Relaxed structures: amorphous SiO2/HfO2 with an oxide layer of 75% Li and 25% Ag

Each slab has the added oxide between SiO2 below and HfO2 above. Learned potentials melted, quenched and relaxed it. DFT then relaxed only its middle, for up to 12 steps.

A slab (Ag2Hf24Li6O100Si24), relaxed in r2SCAN:
156
Lattice="10.5 0 0 0 10.5 0 0 0 28" pbc="T T F"
O 4.412 6.795 5.48
O 7.144 5.593 5.581
O 6.762 8.245 5.62
O 9.366 8.758 5.628
O 7.743 0.365 5.814
O 1.712 7.989 5.81
O 1.966 5.513 6.016
Si 6.051 6.814 5.995
O 9.973 4.476 6.062
Si 2.872 6.86 6.201
Si 7.913 9.271 6.209
O 7.751 3.126 6.359
Si 8.308 4.665 6.385
Si 0.274 8.526 6.448
O 5.55 1.588 6.49
Si 7.18 1.645 6.689
Si 0.908 4.649 6.922
O 0.64 10.018 6.939
O 3.124 0.401 7.04
O 1.903 3.441 7.445
Si 4.538 0.977 7.608
O 5.881 6.712 7.607
O 10.245 7.582 7.648
O 8.402 5.485 7.782
O 3.268 7.054 7.778
Si 1.796 0.036 7.91
O 7.734 9.245 7.857
O 4.245 4.676 7.983
O 7.498 1.3 8.267
O 0.429 5.288 8.354
Si 4.544 6.226 8.365
Si 9.655 6.299 8.433
Si 3.195 3.532 8.457
O 5.365 10.351 8.458
O 4.045 2.17 8.566
O 1.057 1.199 8.805
Si 6.973 10.341 8.816
O 2.264 9.379 8.956
O 4.518 6.541 9.914
O 9.408 6.504 10.009
O 2.856 3.71 10.066
O 9.54 10.484 10.125
Si 0.329 0.926 10.263
O 6.707 0.015 10.438
O 6.942 5.978 10.492
Si 2.522 9.52 10.581
Li 8.567 1.577 10.689
Li 0.86 3.833 10.657
O 10.401 2.325 10.893
O 4.067 9.9 11.024
O 1.554 0.198 11.14
O 4.702 1.93 11.186
Si 8.38 5.958 11.165
Si 5.453 6.101 11.175
Si 5.307 0.411 11.296
Si 3.949 3.376 11.305
O 2.114 8.148 11.334
O 5.066 4.51 11.411
Li 9.22 9.245 11.427
O 8.733 4.46 11.694
O 8.496 7.117 12.318
O 7.729 2.048 12.408
O 5.4 7.104 12.352
O 2.99 3.51 12.61
O 1.882 5.928 12.73
O 5.882 0.219 12.823
Si 1.813 7.563 12.819
O 8.491 9.975 12.917
Si 8.46 3.425 12.957
O 0.275 8.035 13.242
Li 6.607 8.15 13.17
Si 7.468 0.621 13.268
Si 2.684 4.789 13.606
Si 9.438 7.167 13.682
Ag 1.043 1.798 13.8
Li 3.803 9.95 13.821
O 9.732 3.04 13.877
O 2.849 8.139 13.914
O 7.552 4.196 14.089
O 9.843 5.706 14.071
O 3.996 5.496 14.215
Li 9.724 9.666 14.513
O 2.679 0.637 14.678
O 7.58 0.906 14.845
O 1.878 4.159 14.84
O 8.61 7.934 14.846
O 5.797 8.148 14.881
Ag 5.441 3.982 15.056
Hf 4.094 7.267 15.295
Hf 9.108 4.427 15.431
Hf 7.179 7.599 16.308
O 0.421 9.749 16.27
O 5.645 6.198 16.415
Hf 2.179 0.263 16.456
O 5.813 2.356 16.498
O 0.193 5.474 16.512
O 3.626 8.993 16.603
O 8.199 5.721 16.745
Hf 7.347 1.104 16.775
O 1.337 2.315 16.778
O 8.851 2.813 16.767
Hf 1.879 4.413 16.813
O 3.09 6.139 16.857
O 6.627 9.61 16.857
O 3.64 0.755 17.841
O 8.674 7.963 17.793
O 8.897 0.571 17.987
Hf 4.97 9.563 18.017
Hf 10.286 2.212 18.066
O 3.425 3.956 18.061
Hf 4.714 5.722 18.106
Hf 9.754 6.193 18.099
Hf 10.088 9.404 18.052
Hf 4.738 2.441 18.153
O 5.63 7.647 18.542
O 0.879 0.516 18.607
O 6.084 0.812 18.615
O 0.507 4.159 18.565
O 5.924 4.18 18.632
O 0.614 7.628 18.565
O 4.754 2.411 20.241
O 10.008 2.409 20.217
O 4.753 5.91 20.24
O 10.007 5.908 20.217
O 4.753 9.409 20.241
O 10.007 9.409 20.217
O 2.036 2.403 20.426
O 7.281 2.412 20.425
O 2.035 5.905 20.424
O 7.28 5.91 20.425
O 2.036 9.405 20.427
O 7.278 9.411 20.427
Hf 0.922 0.654 20.705
Hf 6.166 0.661 20.722
Hf 0.921 4.154 20.702
Hf 6.166 4.16 20.723
Hf 0.921 7.655 20.702
Hf 6.166 7.659 20.723
Hf 3.501 2.404 21.824
Hf 8.758 2.409 21.805
Hf 3.5 5.904 21.822
Hf 8.758 5.908 21.805
Hf 3.502 9.404 21.824
Hf 8.757 9.409 21.805
O 2.353 0.654 22.245
O 4.796 0.658 22.197
O 7.61 0.662 22.24
O 10.049 0.659 22.173
O 2.354 4.154 22.24
O 4.797 4.158 22.198
O 7.612 4.161 22.241
O 10.052 4.156 22.173
O 2.353 7.653 22.24
O 4.797 7.655 22.197
O 7.612 7.659 22.239
O 10.051 7.659 22.172

A slab (Ag2Hf24Li6O100Si24), relaxed in r2SCAN:
156
Lattice="10.5 0 0 0 10.5 0 0 0 28" pbc="T T F"
O 4.008 6.889 5.431
O 0.987 2.714 5.569
O 1.86 5.415 5.557
O 1.375 8.033 5.614
O 0.278 0.039 5.761
O 5.607 4.732 5.801
O 6.736 7.254 5.815
Si 2.464 6.873 6.027
O 9.162 8.438 5.969
Si 5.41 6.345 6.125
O 5.872 1.86 6.152
Si 0.933 4.253 6.19
O 9.908 4.815 6.296
Si 0.179 8.973 6.268
Si 1.073 1.298 6.42
O 6.916 9.828 6.414
O 2.594 0.757 6.641
Si 6.163 3.413 6.618
O 7.766 3.491 6.637
Si 7.649 8.38 6.606
Si 6.219 0.589 7.149
Si 8.824 4.387 7.436
O 2.664 7.051 7.647
O 1.383 4.031 7.72
O 5.21 6.527 7.723
O 4.829 0.07 7.845
O 0.377 8.959 7.866
O 0.527 1.597 7.95
Si 3.307 0.58 8.096
O 5.564 3.476 8.119
O 8.032 5.595 8.116
O 7.77 8.082 8.217
O 7.292 1.156 8.261
Si 3.836 6.4 8.574
O 3.392 2.081 8.719
Si 0.557 3.048 8.698
O 9.531 3.603 8.677
O 3.46 4.846 8.697
Si 4.21 3.451 8.982
O 2.446 10.055 9.059
Si 7.816 6.764 9.17
O 9.455 10.315 9.191
Si 0.574 9.847 9.328
Si 8.124 0.604 9.528
O 4.081 6.788 10.149
O 9.096 6.892 10.11
O 1.102 2.989 10.2
O 6.592 6.279 10.15
O 0.748 8.465 10.326
Li 2.684 8.586 10.277
O 7.2 10.074 10.421
O 8.354 1.892 10.497
O 4.868 4.08 10.471
O 0.814 0.436 10.612
Si 5.225 5.676 10.783
Si 10.059 7.681 11.143
Si 1.076 1.813 11.382
O 9.114 8.826 11.852
Si 7.731 9.66 11.886
Si 8.646 2.003 12.083
O 0.154 6.601 12.156
O 2.361 1.905 12.31
O 10.241 2.126 12.323
O 5.339 5.767 12.396
Ag 9.297 4.941 12.467
O 6.504 8.836 12.58
O 8.031 0.573 12.731
O 7.918 3.229 12.819
Li 6.211 3.895 12.988
Li 1.401 6.496 13.528
Si 4.801 5.93 13.967
O 3.314 6.494 14.041
Si 6.573 8.642 14.199
Ag 2.114 1.947 14.332
O 8.163 8.361 14.384
Li 7.348 1.096 14.51
O 5.299 4.493 14.595
O 5.732 7.254 14.656
O 6.067 10.07 14.808
O 0.236 7.415 14.86
Li 3.201 8.072 15.042
Si 9.615 8.587 15.037
O 10.186 10.096 15.023
O 6.891 1.843 16.348
O 1.666 1.929 16.441
O 4.175 8.731 16.538
O 4.393 1.85 16.575
O 1.615 5.198 16.6
O 6.848 5.408 16.637
O 9.292 8.321 16.634
O 9.649 1.914 16.725
Hf 5.596 3.707 16.683
O 9.619 5.218 16.738
Hf 5.693 0.135 16.797
Hf 0.457 0.264 16.791
O 4.33 5.416 16.757
O 6.691 8.771 16.826
Hf 0.431 6.866 16.88
O 1.361 8.842 16.87
Hf 0.409 3.579 17.094
Hf 5.659 7.044 17.053
Hf 3.107 1.841 18.135
Hf 8.174 1.896 18.091
Hf 3.037 8.855 18.144
O 7.063 3.56 18.245
Hf 2.987 5.296 18.203
Hf 8.207 5.298 18.172
Hf 8.136 8.786 18.225
O 1.921 0.182 18.338
O 7.154 0.163 18.302
O 1.901 7.042 18.386
O 1.85 3.506 18.489
O 4.414 3.575 18.547
O 7.123 7.018 18.547
O 9.755 10.336 18.491
O 4.443 0.052 18.556
O 9.61 3.562 18.681
O 4.408 7.134 18.674
O 9.752 7.135 18.673
Li 0.424 8.791 18.703
O 3.252 1.808 20.311
O 8.503 1.812 20.299
O 3.252 5.308 20.311
O 8.506 5.314 20.296
O 3.248 8.815 20.311
O 8.502 8.822 20.296
O 0.534 1.813 20.502
O 5.78 1.81 20.505
O 0.535 5.31 20.498
O 5.78 5.313 20.497
O 0.531 8.814 20.504
O 5.778 8.813 20.498
Hf 4.664 0.061 20.794
Hf 9.918 0.064 20.784
Hf 4.667 3.561 20.791
Hf 9.92 3.561 20.781
Hf 4.666 7.062 20.791
Hf 9.921 7.062 20.78
Hf 2.004 1.809 21.896
Hf 7.258 1.81 21.887
Hf 2.003 5.307 21.895
Hf 7.256 5.313 21.881
Hf 2.002 8.811 21.897
Hf 7.255 8.813 21.883
O 8.553 7.065 22.249
O 0.856 0.062 22.318
O 3.3 0.06 22.272
O 6.11 0.06 22.316
O 8.551 0.064 22.259
O 0.856 3.562 22.318
O 3.3 3.557 22.267
O 6.111 3.565 22.312
O 8.551 3.563 22.252
O 0.858 7.059 22.312
O 3.301 7.06 22.267
O 6.112 7.064 22.311

A slab (Ag2Hf24Li6O100Si24), relaxed in r2SCAN:
156
Lattice="10.5 0 0 0 10.5 0 0 0 28" pbc="T T F"
O 7.545 0.778 5.38
O 10.329 0.141 5.496
O 1.851 8.677 5.608
O 4.796 1.503 5.724
O 2.401 5.958 5.826
O 2.276 0.732 5.874
O 6.737 3.185 5.892
Si 8.825 0.057 6.109
Si 6.364 1.635 6.137
O 4.416 7.71 6.109
O 8.548 8.969 6.103
Si 1.202 10.078 6.201
O 6.147 5.694 6.304
Si 2.773 7.508 6.261
O 2.776 3.269 6.384
Si 3.366 1.736 6.491
O 0.393 4.509 6.84
Si 2.027 4.667 6.794
Si 6.69 4.343 7.004
O 9.346 6.672 7.045
Si 5.548 6.995 7.065
Si 8.456 7.984 7.369
O 8.212 4.478 7.547
O 8.913 0.657 7.641
O 6.854 7.806 7.577
O 6.475 1.238 7.719
Si 9.656 5.201 7.656
O 0.888 9.844 7.792
O 2.497 7.604 7.861
O 3.584 1.217 8.006
O 5.593 3.934 8.147
O 2.55 5.073 8.282
O 4.798 6.534 8.426
Si 7.773 1.135 8.703
O 9.142 8.653 8.674
Si 3.217 6.475 8.772
Si 0.05 9.358 9.094
O 10.115 5.268 9.203
O 8.238 2.553 9.328
Si 3.858 1.255 9.568
Si 5.306 3.727 9.742
O 5.203 2.11 9.935
O 7.437 0.207 9.987
O 0.852 8.25 9.985
O 10.313 0.051 10.2
O 2.565 2.026 10.172
O 4.098 10.306 10.218
O 3.105 6.714 10.334
O 3.951 4.2 10.5
O 6.628 4.352 10.46
Si 7.87 3.348 10.694
Si 10.405 4.971 10.754
O 1.323 4.253 10.955
Si 2.654 3.366 11.093
O 9.21 4.002 11.289
Si 0.669 7.75 11.526
Si 7.306 0.64 11.558
O 10.353 6.362 11.551
O 7.365 2.254 11.768
Si 4.466 9.966 11.777
Si 10.23 10.447 11.837
Si 3.475 7.077 11.88
O 4.478 8.371 11.919
O 5.974 10.484 12.158
O 8.72 0.322 12.325
O 10.363 8.911 12.319
O 2.016 7.63 12.388
O 0.777 0.958 12.546
O 2.736 2.784 12.604
O 3.351 0.186 12.693
O 3.999 5.918 12.807
Li 9.164 2.424 13.01
Si 2.283 1.317 13.22
Li 5.022 4.668 13.916
O 5.912 3.032 14.327
O 9.079 3.616 14.274
Ag 4.067 7.055 14.649
O 2.206 1.369 14.788
Li 7.675 7.095 14.886
O 6.269 5.761 15.026
Li 0.263 7.846 14.971
O 9.427 6.663 15.082
Hf 7.426 3.921 15.189
Ag 4.929 1.511 15.331
Li 0.115 3.847 15.377
O 3.978 0.13 16.712
O 0.438 2.428 16.73
O 7.892 2.538 16.652
O 4.074 7.665 16.656
O 0.739 5.107 16.81
O 0.835 7.647 16.756
O 7.557 7.587 16.772
O 0.505 10.357 16.784
Hf 2.157 1.074 16.883
O 4.097 5.109 16.897
O 7.794 10.392 16.887
O 7.723 5.067 16.954
Hf 9.445 6.473 17.016
Hf 5.898 6.384 17.085
Hf 9.347 1.15 17.275
Hf 2.431 6.454 17.323
Li 6.303 1.065 17.474
O 2.59 2.675 18.055
O 5.836 2.711 18.264
Hf 0.618 3.779 18.343
Hf 7.582 9.025 18.308
Hf 4.197 9.232 18.278
Hf 7.658 3.695 18.429
Hf 4.225 3.812 18.433
Hf 0.661 9.023 18.366
O 5.78 7.913 18.466
O 9.415 7.939 18.458
O 9.377 2.576 18.745
O 2.48 7.922 18.672
O 2.315 10.468 18.722
O 9.487 5.12 18.786
O 5.929 5.206 18.817
O 5.876 10.364 18.847
O 2.353 5.134 18.876
O 9.464 10.413 18.879
O 0.652 4.01 20.493
O 4.154 4.01 20.49
O 7.656 4.012 20.488
O 0.646 9.261 20.485
O 4.155 9.26 20.485
O 7.665 9.262 20.485
O 0.653 1.288 20.679
O 4.154 1.285 20.681
O 7.656 1.288 20.676
O 0.651 6.536 20.681
O 4.152 6.535 20.682
O 7.653 6.537 20.677
Hf 2.401 0.174 20.968
Hf 5.906 0.173 20.967
Hf 9.404 0.169 20.97
Hf 2.4 5.42 20.975
Hf 5.903 5.421 20.972
Hf 9.401 5.419 20.973
Hf 0.653 2.754 22.075
Hf 4.154 2.757 22.072
Hf 7.656 2.755 22.07
Hf 0.65 8.008 22.069
Hf 4.153 8.007 22.069
Hf 7.655 8.007 22.068
O 2.403 4.05 22.448
O 5.905 4.049 22.443
O 9.399 4.047 22.446
O 2.399 9.3 22.436
O 5.906 9.3 22.437
O 9.404 9.299 22.448
O 2.403 1.608 22.496
O 5.905 1.608 22.495
O 9.403 1.604 22.498
O 2.402 6.861 22.497
O 5.903 6.859 22.495
O 9.4 6.856 22.497

A slab (Ag2Hf24Li6O100Si24), relaxed in r2SCAN:
156
Lattice="10.5 0 0 0 10.5 0 0 0 28" pbc="T T F"
O 3.939 5.173 5.51
O 6.318 6.711 5.487
O 1.421 1.264 5.741
O 8.316 8.392 5.666
O 9.181 1.003 5.807
O 1.202 4.577 5.806
O 3.978 0.631 5.942
O 0.269 9.429 5.942
O 8.992 4.563 6.004
O 10.44 6.802 6.013
O 5.67 9.144 5.974
O 6.534 1.057 6.166
Si 5.37 5.598 6.179
Si 6.825 8.054 6.249
Si 0.126 0.5 6.325
O 6.305 4.277 6.335
Si 2.709 4.539 6.398
Si 9.786 8.22 6.372
Si 10.389 5.257 6.486
Si 5.329 0.082 6.616
Si 2.78 1.459 6.61
O 3.137 3.019 6.695
Si 7.97 1.132 6.889
Si 7.769 4.099 6.994
O 8.038 2.604 7.524
O 4.993 6.322 7.58
O 2.613 5.385 7.782
O 0.086 0.824 7.937
O 7.034 8.044 7.878
O 9.595 8.329 7.988
O 8.042 10.459 8.001
O 2.591 0.856 8.111
O 10.423 5.112 8.121
O 5.168 0.045 8.239
O 7.86 4.992 8.343
Si 3.793 6.082 8.623
Si 8.206 8.943 8.566
Si 1.27 0.757 9.038
Si 9.235 4.966 9.213
O 3.346 7.531 9.222
Si 4.95 0.396 9.801
O 1.262 9.841 9.797
O 4.269 5.158 9.858
O 1.281 1.944 10.134
O 6.289 1.181 10.226
O 9.523 3.721 10.242
O 9.041 6.228 10.209
O 8.246 9.023 10.163
O 3.726 1.247 10.486
O 4.734 9.432 10.506
Si 3.824 8.097 10.66
O 5.542 3.514 11.226
Si 2.401 1.702 11.301
Si 5.09 5.148 11.298
O 6.639 5.696 11.295
Si 1.297 9.532 11.378
Si 6.36 2.192 11.52
Si 8.156 6.068 11.572
O 4.582 7.037 11.563
O 2.469 8.421 11.59
Si 8.729 8.922 11.71
Si 9.254 3.446 11.847
O 7.937 2.487 11.886
O 10.367 9.025 11.865
O 1.766 0.411 12.16
O 2.565 2.906 12.309
O 8.271 7.48 12.298
O 8.89 4.923 12.492
Li 2.918 6.666 12.603
O 4.17 4.965 12.677
Ag 5.805 9.405 12.698
O 8.011 9.948 12.672
O 5.903 1.273 12.759
O 10.323 2.745 12.818
O 1.656 5.388 13.14
Si 2.789 4.274 13.22
Li 7.978 1.122 13.388
Li 0.003 6.062 13.99
Li 8.478 9.157 14.335
Hf 0.626 1.714 14.422
Ag 5.124 1.994 14.475
O 9.76 0.37 14.575
O 3.033 3.693 14.711
O 9.682 7.71 14.668
Li 0.441 9.136 14.882
O 2.311 0.952 15.087
O 7.508 1.887 16.145
O 10.436 2.305 16.21
O 7.802 9.344 16.217
O 2.466 9.032 16.341
O 4.965 9.173 16.326
O 5.03 5.803 16.396
O 2.465 5.896 16.402
Hf 3.625 0.304 16.537
O 4.616 2.245 16.497
Hf 3.72 4.215 16.545
O 10.053 5.722 16.503
Hf 9.19 7.602 16.55
O 10.318 9.332 16.625
Hf 8.891 0.532 16.662
Li 9.117 4.03 16.916
Hf 3.676 7.471 16.903
O 7.434 7.267 17.616
O 7.395 4.017 17.745
Hf 6.337 2.199 17.794
O 2.208 3.803 17.763
Hf 6.376 9.235 17.815
O 2.219 0.601 17.936
Hf 0.976 5.683 17.882
Hf 0.924 2.274 18.012
Hf 6.314 5.625 17.989
Hf 1.194 9.219 18.01
O 7.481 0.454 18.208
O 4.958 0.398 18.273
O 2.281 7.476 18.34
O 10.153 0.628 18.387
O 4.899 4.023 18.369
O 5.007 7.538 18.427
O 10.275 7.498 18.379
O 10.277 3.955 18.46
O 0.875 2.234 20.049
O 0.876 5.744 20.047
O 0.877 9.242 20.048
O 6.125 2.235 20.051
O 6.126 5.74 20.051
O 6.126 9.241 20.051
O 3.598 2.244 20.245
O 8.848 2.245 20.245
O 3.598 5.744 20.246
O 8.847 5.744 20.243
O 3.598 9.243 20.244
O 8.849 9.242 20.244
Hf 4.714 0.494 20.534
Hf 9.964 0.494 20.532
Hf 4.713 3.994 20.537
Hf 9.961 3.995 20.534
Hf 4.713 7.495 20.534
Hf 9.964 7.494 20.532
Hf 2.128 2.241 21.633
Hf 7.378 2.241 21.635
Hf 2.127 5.743 21.633
Hf 7.378 5.743 21.635
Hf 2.127 9.242 21.633
Hf 7.379 9.242 21.634
O 0.834 0.493 22.005
O 6.085 0.494 22.007
O 0.835 3.995 22.003
O 6.085 3.993 22.009
O 0.834 7.495 22.005
O 6.085 7.497 22.007
O 3.275 0.493 22.058
O 8.526 0.493 22.057
O 3.275 3.993 22.061
O 8.526 3.995 22.061
O 3.275 7.493 22.059
O 8.527 7.492 22.059

A slab (Ag2Hf24Li6O100Si24), relaxed in r2SCAN:
156
Lattice="10.5 0 0 0 10.5 0 0 0 28" pbc="T T F"
O 1.486 5.811 5.364
O 2.027 2.975 5.62
O 1.448 0.438 5.658
O 0.643 8.482 5.721
O 9.312 0.175 6.039
O 3.98 1.221 6.035
O 10.128 4.132 6.117
Si 1.259 4.335 6.078
O 6.756 0.891 6.201
Si 1.515 7.2 6.273
O 5.111 9.277 6.282
Si 0.287 9.986 6.28
Si 2.407 1.551 6.354
O 3.102 7.544 6.487
Si 5.26 0.381 6.606
Si 8.188 0.898 7.013
Si 4.492 8.036 7.165
O 8.543 2.497 7.34
O 7.865 5.227 7.294
Si 9.067 4.085 7.372
O 5.612 6.841 7.361
O 1.867 4.511 7.581
O 0.76 6.857 7.679
O 0.387 9.993 7.903
O 2.063 1.444 7.984
O 5.217 0.581 8.207
Si 6.961 6.324 8.159
O 8.077 10.421 8.358
Si 0.943 5.465 8.501
O 10.018 4.666 8.623
O 7.754 7.709 8.592
O 4.125 8.691 8.622
Si 0.948 0.635 8.904
O 4.927 3.517 9.075
Si 7.692 9.166 9.335
Si 4.861 9.972 9.315
Li 4.196 1.979 9.413
O 6.577 5.59 9.552
Li 1.103 8.256 9.569
O 0.023 1.644 9.758
O 6.177 9.216 9.793
O 1.571 5.876 9.896
O 1.745 10.156 9.926
Si 5.277 4.703 10.008
O 4.137 5.897 10.169
O 4.319 0.328 10.514
O 8.495 9.431 10.719
Si 2.781 5.558 10.958
Si 10.236 1.843 11.424
O 2.861 4.008 11.441
O 5.437 4.224 11.645
O 0.928 8.521 11.553
Si 1.673 10.002 11.582
O 8.68 1.415 11.695
O 10.492 3.367 11.91
O 8.199 4.575 11.873
O 6.388 0.241 11.961
O 0.742 0.733 12.05
O 10.456 6.075 12.027
Si 7.966 10.419 11.972
O 2.506 6.556 12.189
Si 4.635 0.296 12.287
O 4.327 1.917 12.32
Li 6.764 5.62 12.275
O 3.07 9.956 12.306
Li 7.349 2.97 12.39
Si 4.119 3.48 12.38
Si 9.653 4.713 12.439
Si 1.028 7.189 12.529
O 8.653 9.819 13.301
O 4.845 10.29 13.82
O 3.84 3.873 13.883
O 0.893 7.624 14.034
O 9.545 4.917 14.138
O 6.906 5.761 14.087
O 10.463 1.914 14.43
O 7.634 3.15 14.377
Si 7.95 4.706 14.724
O 6.673 8.409 14.9
O 4.281 6.117 15.043
O 1.78 4.991 15.148
Ag 1.815 1.139 15.172
Li 0.454 3.587 15.172
Si 3.411 4.762 15.182
Li 3.355 7.746 15.209
Hf 8.393 9.281 15.197
O 7.182 0.448 15.518
Hf 8.869 1.846 15.455
Hf 5.349 10.081 15.694
Hf 0.606 6.567 15.774
Hf 6.115 6.672 15.85
O 9.406 7.739 16.062
O 3.641 0.615 16.194
O 7.753 5.195 16.284
O 4.7 8.252 16.421
O 9.465 0.115 16.467
O 3.79 3.97 16.52
O 2.083 7.574 16.496
O 9.451 3.315 16.584
O 7.137 7.919 17.444
O 5.388 6.132 17.753
O 0.271 6.297 17.77
O 5.387 10.146 17.882
O 1.408 0.838 17.994
O 6.363 3.583 18.077
Hf 8.266 4.037 18.095
Hf 3.361 0.595 18.151
Hf 9.078 7.641 18.182
Hf 4.493 4.3 18.338
Hf 10.072 0.325 18.422
Ag 6.638 1.289 18.445
Hf 5.304 8.118 18.378
O 0.369 8.871 18.404
Hf 1.814 7.469 18.467
O 8.782 2.159 18.862
O 3.619 2.431 18.878
O 3.117 5.882 18.936
O 8.428 5.852 18.929
O 3.264 9.041 18.86
O 8.54 9.445 18.972
O 9.928 0.584 20.543
O 9.93 4.081 20.547
O 9.933 7.578 20.548
O 4.682 0.574 20.555
O 4.686 4.077 20.553
O 4.686 7.569 20.558
O 2.155 0.569 20.739
O 7.401 0.584 20.747
O 2.155 4.069 20.741
O 2.159 7.568 20.746
O 7.403 4.086 20.752
O 7.404 7.581 20.75
Hf 3.271 2.321 21.032
Hf 8.517 2.334 21.032
Hf 3.273 5.817 21.036
Hf 8.519 5.833 21.036
Hf 3.272 9.32 21.037
Hf 8.516 9.333 21.03
Hf 0.681 0.572 22.127
Hf 5.933 0.579 22.141
Hf 0.683 4.07 22.13
Hf 5.932 4.079 22.143
Hf 0.684 7.57 22.131
Hf 5.934 7.577 22.145
O 4.639 2.329 22.51
O 9.889 2.329 22.503
O 4.636 5.821 22.518
O 9.887 5.827 22.509
O 4.635 9.326 22.516
O 9.886 9.333 22.501
O 1.831 2.318 22.554
O 7.081 2.33 22.563
O 1.828 5.817 22.555
O 7.081 5.833 22.569
O 1.826 9.319 22.555
O 7.078 9.331 22.56

A slab (Ag2Hf24Li6O100Si24), relaxed in r2SCAN:
156
Lattice="10.5 0 0 0 10.5 0 0 0 28" pbc="T T F"
O 3.78 10.468 5.307
O 1.109 0.936 5.386
O 9.047 0.356 5.596
O 6.567 9.819 5.566
O 8.426 7.992 5.724
Si 2.573 0.771 6.067
Si 8.095 9.594 6.098
Si 10.237 1.318 6.221
O 10.096 2.97 6.231
O 6.473 6.124 6.223
Si 5.128 10.182 6.231
O 3.135 2.263 6.405
O 8.878 5.301 6.47
Si 7.968 6.648 6.58
O 5.051 3.951 6.75
O 5.435 1.147 6.913
O 4.681 8.892 7.116
Si 4.541 2.48 7.201
Si 9.962 4.317 7.193
Si 5.628 5.337 7.373
O 0.673 5.413 7.473
O 2.347 10.496 7.502
O 8.275 9.634 7.711
O 10.433 0.871 7.776
O 7.531 2.329 7.819
O 2.32 7.533 7.891
O 4.578 6.407 7.981
O 7.896 7.128 8.149
Si 3.906 7.888 8.13
Si 0.96 6.769 8.367
O 10.276 7.886 8.354
Li 8.455 0.954 8.487
Si 1.273 0.52 8.607
O 9.624 3.639 8.64
O 6.603 4.826 8.572
Si 7.773 3.572 8.732
Si 8.754 8.41 8.663
O 4.354 2.448 8.808
O 1.829 1.876 9.306
O 4.168 8.367 9.666
O 1.12 9.881 9.744
Si 3.102 2.771 9.778
O 2.766 4.351 9.787
O 1.069 6.311 9.922
O 8.421 8.864 10.159
O 7.561 3.204 10.304
Si 2.128 5.457 10.801
O 10.126 0.918 11.015
Si 4.336 7.697 11.142
O 3.52 2.36 11.276
O 3.245 6.517 11.346
O 5.803 7.011 11.318
Si 0.712 10.172 11.288
Si 7.26 3.475 11.825
Si 8.672 8.904 11.77
O 10.311 8.946 11.943
O 1.488 4.739 12.089
O 7.448 5.036 12.22
O 2.022 10.351 12.201
Si 9.18 1.148 12.335
O 4.171 8.867 12.263
O 8.13 10.368 12.319
O 5.891 2.844 12.392
Si 6.774 6.52 12.527
O 8.01 7.645 12.525
O 8.452 2.593 12.578
Si 4.327 2.431 12.663
Si 3.373 10.027 13.085
O 4.283 0.889 13.213
O 10.29 0.967 13.445
O 3.724 3.529 13.681
O 6.017 6.38 13.918
Hf 1.839 4.453 14.029
Li 8.999 3.884 14.181
O 10.428 5.326 14.497
Li 4.801 5.036 14.642
O 3.016 9.558 14.594
Ag 0.622 8.481 14.716
O 1.37 2.8 14.993
O 2.795 5.729 15.15
Li 7.472 1.131 15.293
Hf 0.067 1.297 15.343
O 8.852 2.455 15.373
O 9.398 9.986 15.472
Ag 6.946 7.259 15.606
Si 9.903 5.617 15.997
O 8.386 5.035 16.238
Li 2.796 2.159 16.321
O 1.631 0.555 16.485
O 10.077 7.103 16.632
O 4.807 4.936 16.723
O 1.998 7.988 16.706
Hf 3.197 9.683 16.672
O 4.292 0.905 16.9
O 0.134 4.421 16.895
Hf 3.419 6.412 16.922
O 4.613 8.077 16.893
O 7.173 0.637 17.151
Hf 8.689 9.917 17.249
Hf 8.776 3.203 17.259
O 9.847 1.288 17.392
O 7.518 8.333 17.475
O 6.955 3.057 17.973
Li 8.536 6.637 17.96
Hf 5.599 1.179 18.346
O 2.017 6.029 18.335
O 1.927 2.613 18.368
Hf 0.797 7.766 18.4
Hf 1.041 0.832 18.517
Hf 5.713 4.591 18.47
O 6.963 6.109 18.638
Hf 5.867 7.864 18.555
O 2.165 9.664 18.581
Hf 0.988 4.316 18.688
O 10.013 9.559 18.793
O 4.655 2.835 19.049
O 9.79 3.129 19.039
O 4.48 6.352 18.964
O 5.085 9.791 18.988
O 10.048 6.288 19.067
O 0.617 1.032 20.645
O 0.62 4.528 20.643
O 0.619 8.029 20.645
O 5.872 8.029 20.649
O 5.87 1.032 20.651
O 5.869 4.534 20.651
O 3.344 1.035 20.847
O 8.59 1.033 20.838
O 3.342 4.536 20.845
O 8.592 4.536 20.838
O 3.342 8.037 20.847
O 8.594 8.033 20.839
Hf 4.458 2.787 21.136
Hf 9.707 2.784 21.125
Hf 4.456 6.287 21.137
Hf 9.708 6.284 21.126
Hf 4.458 9.785 21.138
Hf 9.707 9.785 21.127
Hf 1.871 1.034 22.231
Hf 7.124 1.032 22.233
Hf 1.87 4.532 22.231
Hf 7.125 4.534 22.232
Hf 1.869 8.033 22.232
Hf 7.126 8.031 22.233
O 0.577 2.784 22.599
O 5.831 2.787 22.608
O 0.577 6.284 22.6
O 5.83 6.289 22.607
O 0.578 9.784 22.6
O 5.832 9.783 22.608
O 3.019 2.784 22.659
O 8.271 2.784 22.651
O 3.016 6.284 22.66
O 8.274 6.282 22.656
O 3.018 9.785 22.662
O 8.273 9.783 22.654
